NaGdRuH6 (F-43m)

NaGdRuH6 was derived from NaLaRuH6 (F-43m; itself a constructed crystal) by replacing La by Gd.

Method
The geometry is from PBEsol (VASP, 520 eV cutoff) under symmetry constraints. Single-point runs followed with the hybrid HSE06 (VASP) and PBEsol+U+SOC (VASP; U = 6 eV on Pr f, U = 6 eV on Gd f).

Computing times, on virtual CPUs of a shared Intel Xeon server
Method | k-points | One run
PBEsol (VASP) | 7×7×7 | 1.7 min on 2 CPUs
PBEsol+U+SOC (VASP) | 7×7×7 | 8.6 min on 8 CPUs
r2SCAN (VASP) | 7×7×7 | 1.8 min on 4 CPUs
SCAN+rVV10 (VASP) | 7×7×7 | 5.3 min on 2 CPUs
HSE06 (VASP) | 6×6×6 | 9.8 min on 16 CPUs
DD-RSH-CAM (VASP) | 4×4×4 | 8.1 min on 16 CPUs
One run is the wall time to compute the 9-atom cell from scratch, at fixed geometry with those k-points, plus any analysis of its bands, orbitals and charges, which differs between methods. HSE06 (VASP) takes its exact exchange from every second k-point along each axis. One run of DD-RSH-CAM (VASP) leaves out the run for its permittivity.

PBEsol: Without U the 4f levels lie too near the Fermi level. HSE06: An open 4f shell can settle in one of several states. PBEsol+U+SOC: An open 4f shell can settle in one of several states; the spins' axis needn't be the easy one; the orbital moments and any gap depend on which of an open shell's states the run finds, which needn't be the lowest. Bulk NaGdRuH6 was computed with parallel spins. At its relaxed geometry under PBEsol, the lower of two antiparallel starts ends within 15 meV per magnetic atom, so the true order is left open.

Structure
The crystal is cubic (F-43m). Its primitive cell in POSCAR format:
NaGdRuH6
1.0
0 3.4926 3.4926
3.4926 0 3.4926
3.4926 3.4926 0
H Na Ru Gd
6 1 1 1
Direct
0.9936 0.5064 0.5064
0.9936 0.9936 0.5064
0.5064 0.9936 0.9936
0.5064 0.5064 0.9936
0.5064 0.9936 0.5064
0.9936 0.5064 0.9936
0 0 0
0.75 0.75 0.75
0.5 0.5 0.5

Properties
Property | PBEsol | HSE06 | PBEsol+U+SOC
Band gap (eV) | 2.15 | 3.88 | 2.33
Formation energy (eV/atom) | −0.545 | n/a | n/a
Spin moment per atom (μB) | 0.78 | 0.78 | 0.77
Volume per atom (Å³) | 9.47 | n/a | n/a

In PBEsol the valence edge is mainly Ru d; the conduction edge is mainly Gd f.

Stability
At 0 K, the machine-learned potential SevenNet-0 finds no imaginary vibration in a supercell of 72 atoms.